Relaxed structures from a DFT study of a neutral As atom on P's site in H-covered GaP(001)-2×2

They can include metastable forms and reference structures, such as a clean host or a free molecule. Learned potentials proposed many of the starting structures, and made any amorphous part.

A slab (AsGa56H16P63), relaxed in r2SCAN+rVV10 with the first 28 atoms held:
136
Lattice="10.8736 0 0 0 10.8736 0 0 0 32.5" pbc="T T F"
H 0.59 0.59 6
H 6.027 0.59 6
H 2.128 2.128 6
H 7.565 2.128 6
H 4.846 4.846 6
H 10.283 4.846 6
H 0.59 6.027 6
H 6.027 6.027 6
H 2.128 7.565 6
H 7.565 7.565 6
H 4.846 10.283 6
H 10.283 10.283 6
P 1.359 1.359 6.929
P 6.796 1.359 6.929
P 4.078 4.078 6.929
P 9.514 4.078 6.929
P 1.359 6.796 6.929
P 6.796 6.796 6.929
P 4.078 9.514 6.929
P 9.514 9.514 6.929
Ga 2.718 0 8.288
Ga 8.155 0 8.288
Ga 0 2.718 8.288
Ga 5.437 2.718 8.288
Ga 2.718 5.437 8.288
Ga 8.155 5.437 8.288
Ga 0 8.155 8.288
Ga 5.437 8.155 8.288
P 4.073 1.39 9.646
P 9.503 1.395 9.646
P 1.39 4.072 9.646
P 6.832 4.066 9.645
P 4.067 6.831 9.646
P 9.509 6.827 9.646
P 1.394 9.504 9.646
P 6.827 9.51 9.646
Ga 0.025 0.027 10.972
Ga 5.464 0.027 10.99
Ga 2.778 2.777 11.025
Ga 8.213 2.777 11.042
Ga 0.028 5.465 10.989
Ga 5.464 5.462 10.972
Ga 2.775 8.212 11.041
Ga 8.213 8.215 11.025
P 1.393 1.393 12.33
P 6.83 6.83 12.33
P 6.83 1.393 12.362
P 4.129 4.128 12.375
P 9.566 4.129 12.396
P 1.393 6.83 12.363
P 4.127 9.564 12.396
P 9.565 9.565 12.375
Ga 8.197 0.041 13.729
Ga 2.737 0.055 13.72
Ga 0.063 2.745 13.72
Ga 5.477 2.76 13.729
Ga 2.762 5.476 13.73
Ga 8.182 5.5 13.72
Ga 0.039 8.198 13.73
Ga 5.491 8.173 13.72
P 4.091 1.415 15.079
P 9.578 1.39 15.079
P 1.415 4.104 15.089
P 6.827 4.141 15.078
P 4.129 6.826 15.091
P 9.541 6.853 15.091
P 6.852 9.528 15.078
P 1.39 9.565 15.089
Ga 5.439 0.002 16.375
Ga 8.235 2.799 16.382
Ga 0.045 5.481 16.413
Ga 2.756 8.194 16.42
Ga 0.041 0.039 16.486
Ga 2.76 2.763 16.492
Ga 5.477 5.476 16.486
Ga 8.197 8.199 16.492
As 6.836 1.399 17.756
P 9.567 4.131 17.767
P 1.4 6.836 17.762
P 4.109 9.546 17.767
P 1.4 1.4 17.862
P 4.11 4.13 17.868
P 6.837 6.837 17.862
P 9.567 9.547 17.868
Ga 2.798 0.009 19.176
Ga 8.195 0.049 19.212
Ga 0.004 2.792 19.176
Ga 5.48 2.752 19.212
Ga 8.234 5.446 19.176
Ga 2.721 5.523 19.178
Ga 0.081 8.152 19.178
Ga 5.44 8.229 19.176
P 6.894 4.075 20.543
P 1.344 4.174 20.532
P 9.614 6.778 20.546
P 4.061 6.897 20.547
P 1.458 9.5 20.532
P 6.782 9.6 20.543
P 4.166 1.342 20.558
P 9.509 1.46 20.557
Ga 0.053 0.037 21.744
Ga 2.748 2.764 21.745
Ga 5.482 5.482 21.744
Ga 8.193 8.193 21.745
Ga 5.488 0.031 22.058
Ga 8.186 2.771 22.058
Ga 0.05 5.467 22.055
Ga 2.751 8.208 22.056
P 1.401 1.401 23.041
P 4.118 4.12 23.03
P 6.837 6.837 23.042
P 9.557 9.555 23.03
P 6.837 1.401 23.492
P 9.556 4.119 23.495
P 1.401 6.837 23.49
P 4.119 9.556 23.495
Ga 2.696 0.261 24.619
Ga 0.105 2.54 24.618
Ga 5.258 2.828 24.612
Ga 2.978 5.412 24.612
Ga 8.13 5.695 24.619
Ga 5.544 7.98 24.619
Ga 10.697 8.263 24.612
Ga 8.417 10.848 24.612
P 2.034 3.487 25.731
P 6.203 4.751 25.733
P 7.472 8.924 25.732
P 0.768 10.188 25.731
P 10.071 0.882 26.041
P 3.604 1.92 26.041
P 4.634 6.32 26.039
P 9.041 7.355 26.039
H 1.701 3.825 27.063
H 6.533 4.412 27.065
H 7.141 9.264 27.065
H 1.101 9.85 27.064

A slab (AsGa56H16P63), relaxed in r2SCAN+rVV10 with the first 28 atoms held:
136
Lattice="10.8736 0 0 0 10.8736 0 0 0 32.5" pbc="T T F"
H 0.59 0.59 6
H 6.027 0.59 6
H 2.128 2.128 6
H 7.565 2.128 6
H 4.846 4.846 6
H 10.283 4.846 6
H 0.59 6.027 6
H 6.027 6.027 6
H 2.128 7.565 6
H 7.565 7.565 6
H 4.846 10.283 6
H 10.283 10.283 6
P 1.359 1.359 6.929
P 6.796 1.359 6.929
P 4.078 4.078 6.929
P 9.514 4.078 6.929
P 1.359 6.796 6.929
P 6.796 6.796 6.929
P 4.078 9.514 6.929
P 9.514 9.514 6.929
Ga 2.718 0 8.288
Ga 8.155 0 8.288
Ga 0 2.718 8.288
Ga 5.437 2.718 8.288
Ga 2.718 5.437 8.288
Ga 8.155 5.437 8.288
Ga 0 8.155 8.288
Ga 5.437 8.155 8.288
P 4.071 1.39 9.647
P 9.505 1.394 9.648
P 1.39 4.071 9.641
P 6.831 4.068 9.648
P 4.068 6.831 9.648
P 9.509 6.827 9.647
P 1.394 9.505 9.648
P 6.827 9.508 9.641
Ga 0.027 0.028 10.978
Ga 5.464 0.02 10.984
Ga 2.769 2.775 11.024
Ga 8.212 2.777 11.043
Ga 0.035 5.465 10.984
Ga 5.465 5.464 10.977
Ga 2.776 8.212 11.044
Ga 8.213 8.22 11.023
P 1.393 1.393 12.344
P 6.83 6.842 12.333
P 6.83 1.381 12.353
P 4.117 4.128 12.368
P 9.576 4.128 12.388
P 1.394 6.83 12.364
P 4.128 9.564 12.399
P 9.566 9.565 12.378
Ga 2.741 0.049 13.733
Ga 8.198 0.038 13.734
Ga 0.056 2.745 13.734
Ga 5.441 2.724 13.698
Ga 2.76 5.476 13.735
Ga 8.218 5.527 13.698
Ga 0.045 8.202 13.734
Ga 5.492 8.183 13.734
P 4.093 1.404 15.097
P 9.577 1.379 15.096
P 1.415 4.104 15.095
As 6.827 4.129 15.096
P 4.119 6.837 15.097
P 9.551 6.862 15.097
P 6.852 9.541 15.095
P 1.391 9.565 15.096
Ga 5.477 0.037 16.419
Ga 0.041 5.475 16.419
Ga 2.757 8.204 16.427
Ga 0.045 0.033 16.491
Ga 8.234 2.726 16.461
Ga 2.76 2.764 16.496
Ga 5.442 5.511 16.528
Ga 8.197 8.201 16.496
P 6.837 1.387 17.778
P 9.569 4.12 17.783
P 1.399 6.836 17.768
P 4.12 9.557 17.773
P 1.4 1.4 17.868
P 4.107 4.12 17.885
P 6.837 6.849 17.88
P 9.557 9.556 17.873
Ga 2.799 0.01 19.181
Ga 8.162 0.074 19.19
Ga 5.514 2.72 19.181
Ga 0.011 2.793 19.19
Ga 8.235 5.445 19.182
Ga 2.717 5.519 19.19
Ga 0.075 8.155 19.181
Ga 5.44 8.238 19.19
P 4.178 1.343 20.55
P 9.498 1.458 20.55
P 6.893 4.063 20.534
P 1.346 4.174 20.547
P 9.614 6.779 20.55
P 1.456 9.5 20.533
P 6.782 9.611 20.547
P 4.059 6.897 20.55
Ga 0.046 0.036 21.738
Ga 2.76 2.763 21.743
Ga 5.482 5.474 21.738
Ga 8.194 8.198 21.743
Ga 5.488 0.034 22.061
Ga 8.187 2.77 22.057
Ga 0.048 5.469 22.061
Ga 2.749 8.208 22.058
P 1.401 1.399 23.032
P 4.122 4.119 23.034
P 6.837 6.835 23.033
P 9.557 9.555 23.032
P 6.838 1.403 23.495
P 9.554 4.119 23.495
P 1.4 6.838 23.494
P 4.118 9.556 23.494
Ga 2.693 0.26 24.615
Ga 0.108 2.54 24.612
Ga 5.261 2.828 24.616
Ga 2.979 5.413 24.613
Ga 8.129 5.696 24.616
Ga 5.544 7.977 24.613
Ga 10.697 8.264 24.615
Ga 8.416 10.849 24.613
P 2.034 3.487 25.728
P 6.203 4.753 25.734
P 7.47 8.924 25.728
P 0.768 10.189 25.731
P 10.073 0.884 26.037
P 3.602 1.918 26.038
P 4.635 6.322 26.038
P 9.038 7.355 26.038
H 1.697 3.822 27.06
H 6.538 4.419 27.066
H 7.133 9.26 27.06
H 1.103 9.854 27.064

A slab (AsGa56H16P63), relaxed in r2SCAN+rVV10 with the first 28 atoms held:
136
Lattice="10.8736 0 0 0 10.8736 0 0 0 32.5" pbc="T T F"
H 0.59 0.59 6
H 6.027 0.59 6
H 2.128 2.128 6
H 7.565 2.128 6
H 4.846 4.846 6
H 10.283 4.846 6
H 0.59 6.027 6
H 6.027 6.027 6
H 2.128 7.565 6
H 7.565 7.565 6
H 4.846 10.283 6
H 10.283 10.283 6
P 1.359 1.359 6.929
P 6.796 1.359 6.929
P 4.078 4.078 6.929
P 9.514 4.078 6.929
P 1.359 6.796 6.929
P 6.796 6.796 6.929
P 4.078 9.514 6.929
P 9.514 9.514 6.929
Ga 2.718 0 8.288
Ga 8.155 0 8.288
Ga 0 2.718 8.288
Ga 5.437 2.718 8.288
Ga 2.718 5.437 8.288
Ga 8.155 5.437 8.288
Ga 0 8.155 8.288
Ga 5.437 8.155 8.288
P 4.071 1.39 9.641
P 9.505 1.394 9.648
P 1.39 4.071 9.647
P 6.831 4.068 9.648
P 4.068 6.831 9.648
P 9.508 6.827 9.641
P 1.394 9.505 9.648
P 6.827 9.509 9.647
Ga 0.028 0.027 10.978
Ga 5.465 0.035 10.984
Ga 2.775 2.769 11.024
Ga 8.212 2.776 11.044
Ga 0.02 5.464 10.984
Ga 5.464 5.465 10.977
Ga 2.776 8.212 11.043
Ga 8.22 8.214 11.023
P 1.393 1.393 12.344
P 6.842 6.83 12.333
P 6.83 1.394 12.364
P 4.128 4.117 12.368
P 9.564 4.128 12.399
P 1.381 6.83 12.353
P 4.128 9.576 12.388
P 9.565 9.566 12.378
Ga 8.203 0.046 13.734
Ga 2.746 0.057 13.734
Ga 0.049 2.74 13.733
Ga 5.476 2.76 13.735
Ga 2.725 5.442 13.698
Ga 8.183 5.492 13.734
Ga 0.038 8.197 13.734
Ga 5.527 8.217 13.698
P 4.104 1.415 15.096
P 9.565 1.391 15.097
P 1.404 4.094 15.095
P 6.837 4.119 15.096
As 4.129 6.826 15.098
P 9.54 6.852 15.096
P 1.379 9.577 15.094
P 6.862 9.552 15.095
Ga 5.476 0.04 16.419
Ga 8.203 2.758 16.427
Ga 0.038 5.476 16.419
Ga 0.035 0.044 16.491
Ga 2.762 2.762 16.495
Ga 5.513 5.44 16.528
Ga 2.725 8.235 16.461
Ga 8.199 8.199 16.496
P 6.836 1.399 17.768
P 9.557 4.121 17.773
P 1.387 6.837 17.778
P 4.12 9.569 17.783
P 1.4 1.401 17.868
P 4.12 4.107 17.885
P 6.849 6.837 17.88
P 9.556 9.557 17.873
Ga 2.799 0.017 19.19
Ga 8.161 0.081 19.18
Ga 5.513 2.711 19.19
Ga 0.004 2.794 19.181
Ga 8.244 5.446 19.19
Ga 2.726 5.519 19.181
Ga 0.068 8.156 19.19
Ga 5.439 8.229 19.182
P 9.497 1.46 20.547
P 6.894 4.062 20.535
P 1.346 4.175 20.535
P 4.06 6.896 20.549
P 1.455 9.501 20.535
P 6.782 9.611 20.535
P 4.177 1.343 20.561
P 9.614 6.78 20.561
Ga 0.044 0.038 21.738
Ga 2.755 2.768 21.743
Ga 5.482 5.474 21.737
Ga 8.19 8.202 21.743
Ga 5.489 0.028 22.061
Ga 8.187 2.77 22.058
Ga 0.055 5.467 22.061
Ga 2.749 8.208 22.058
P 1.399 1.401 23.032
P 4.119 4.122 23.033
P 6.835 6.837 23.033
P 9.555 9.558 23.032
P 6.838 1.4 23.494
P 9.556 4.118 23.494
P 1.403 6.838 23.495
P 4.119 9.554 23.496
Ga 2.693 0.261 24.613
Ga 0.107 2.54 24.614
Ga 5.26 2.827 24.613
Ga 2.981 5.413 24.616
Ga 8.13 5.697 24.613
Ga 5.544 7.976 24.616
Ga 10.696 8.264 24.612
Ga 8.416 10.849 24.615
P 2.034 3.486 25.729
P 6.206 4.751 25.73
P 7.47 8.923 25.729
P 0.768 10.189 25.73
P 10.073 0.884 26.039
P 3.603 1.917 26.036
P 4.637 6.32 26.042
P 9.039 7.354 26.036
H 1.699 3.821 27.062
H 6.543 4.414 27.062
H 7.135 9.258 27.062
H 1.105 9.852 27.061
